Relaxed surfaces of Bi4Si3Se12 (I-43d)

Miller indices refer to the conventional cell with roughly a = 13.4 Å. A slab's termination, or an adsorbate's site, needn't be the most stable one. Unless it was free, the lattice is the bulk crystal's, which may come from another functional.

A (110) slab (16 Bi, 48 Se and 12 Si atoms), relaxed in r2SCAN with the first 40 atoms held:
76
Lattice="11.337 0 0 -3.779 10.6886 0 0 0 32.7108" pbc="T T F"
Se 8.105 0.692 11.596
Se 5.08 2.377 11.858
Si 2.834 2.004 12.079
Se 2.09 4.123 12.512
Bi 6.903 9.763 12.526
Se 7.758 4.578 12.774
Se 5.08 7.639 13.024
Si 2.834 8.016 13.236
Se 1.73 10.008 13.448
Se 1.73 0.824 13.698
Bi 6.903 1.746 13.946
Se -0.588 6.017 13.96
Si 8.503 6.012 14.393
Se 8.105 8.254 14.614
Se 5.509 10.545 14.876
Se 2.437 7.087 15.288
Bi 1.235 4.524 15.55
Bi -0.655 9.869 15.55
Se 4.326 1.742 15.812
Se 7.398 5.2 16.224
Se 9.995 2.91 16.487
Si 10.392 0.668 16.707
Se 1.301 0.673 17.14
Bi 5.014 7.09 17.154
Se -0.16 6.169 17.403
Se 3.619 4.664 17.652
Si 4.724 2.672 17.864
Se 6.97 2.295 18.077
Se 5.869 9.922 18.326
Bi 8.793 4.418 18.574
Se 0.2 9.468 18.588
Si 0.945 7.348 19.021
Se 3.191 7.721 19.242
Se 6.216 6.036 19.504
Se 3.979 1.988 19.916
Bi 1.964 0 20.178
Bi 7.633 0 20.178
Se 9.648 1.988 20.441
Se 0.547 6.036 20.853
Se -2.478 7.721 21.115
Se 7.722 9.994 7.65
Se 7.912 0.957 8.036
Se -0.738 7.516 8.174
Se 3.515 8.077 8.25
Bi 1.071 1.954 8.46
Se 1.452 4.95 8.636
Si -2.488 8.623 8.908
Se 8.417 4.208 9.043
Si 2.976 6.334 9.647
Bi 2.561 10.108 9.686
Si 8.777 2.109 9.761
Se 2.874 0.838 10.035
Se 4.966 5.414 10.07
Bi -0.96 5.682 10.307
Se -0.445 2.098 10.631
Se 8.157 7.66 10.75
Se 1.706 7.444 11.282
Bi 4.841 4.908 12.752
Si 6.678 7.351 21.365
Se 5.74 9.44 21.773
Se 1.145 2.29 22.406
Se 9.35 4.758 22.406
Se 6.655 1.465 22.537
Bi 2.799 4.535 22.539
Si 10.271 2.644 22.57
Se -0.415 10.145 22.595
Se 5.813 6.192 23.132
Bi -0.508 6.981 23.52
Si 4.679 0.954 23.709
Bi 4.131 10.45 24.207
Se 4.034 2.947 24.506
Se 9.741 1.805 24.629
Bi 7.694 4.717 24.576
Se 1.588 5.623 24.626
Se 1.661 10.474 25.49
Se -2.262 6.616 25.706

A (110) slab (16 Bi, 48 Se and 12 Si atoms), relaxed in r2SCAN with the first 42 atoms held:
76
Lattice="11.337 0 0 -3.779 10.6886 0 0 0 32.9732" pbc="T T F"
Se 9.995 1.742 11.596
Bi 6.903 4.524 11.858
Bi 5.014 9.869 11.858
Se 8.105 7.087 12.121
Se -0.16 10.545 12.532
Se 2.437 8.254 12.795
Si 2.834 6.012 13.015
Se 5.08 6.017 13.448
Bi 1.235 1.746 13.462
Se 7.398 0.824 13.711
Se 7.398 10.008 13.96
Si -2.834 8.016 14.172
Se -0.588 7.639 14.385
Se 2.09 4.578 14.634
Se 7.758 4.123 14.897
Bi 1.235 9.763 14.883
Si 8.503 2.004 15.33
Se -0.588 2.377 15.55
Se 2.437 0.692 15.812
Se 7.758 7.332 16.224
Bi 0.075 5.344 16.487
Bi 5.743 5.344 16.487
Se 2.09 7.332 16.749
Se 8.105 0.692 17.161
Se 5.08 2.377 17.423
Si 2.834 2.004 17.644
Se 2.09 4.123 18.077
Bi 6.903 9.763 18.091
Se 7.758 4.578 18.339
Se 5.08 7.639 18.588
Si 2.834 8.016 18.801
Se 1.73 10.008 19.013
Se 1.73 0.824 19.262
Bi 6.903 1.746 19.511
Se -0.588 6.017 19.525
Si 8.503 6.012 19.958
Se 8.105 8.254 20.178
Se 5.509 10.545 20.441
Se 2.437 7.087 20.853
Bi 1.235 4.524 21.115
Bi -0.655 9.869 21.115
Se 4.326 1.742 21.377
Se 9.66 1.894 7.659
Bi 0.602 0.392 7.862
Se 1.63 7.085 7.91
Se -2.174 7.666 8.325
Bi 2.988 5.07 8.972
Se -0.097 10.527 8.969
Se 6.37 9.513 9.263
Se 1.358 2.423 9.481
Se 6.052 5.859 9.519
Si -0.957 2.806 9.6
Si 7.458 7.618 9.8
Bi 0.051 7.933 9.935
Se -1.655 4.804 10.123
Se 3.053 10.532 10.053
Si 4.862 0.711 10.763
Se 4.667 2.941 10.91
Se 1.669 5.123 11.28
Se 7.338 5.123 21.694
Se -1.002 2.941 22.063
Si 10.53 0.711 22.21
Se 4.013 4.804 22.85
Se -2.616 10.532 22.921
Bi 5.72 7.933 23.038
Si 1.789 7.618 23.174
Si 4.712 2.806 23.373
Se 7.027 2.423 23.492
Se 0.384 5.859 23.455
Se 0.702 9.513 23.71
Bi 8.656 5.07 24.001
Se 5.571 10.527 24.004
Se 3.495 7.666 24.648
Bi 6.271 0.392 25.112
Se 7.298 7.085 25.064
Se 3.991 1.894 25.314
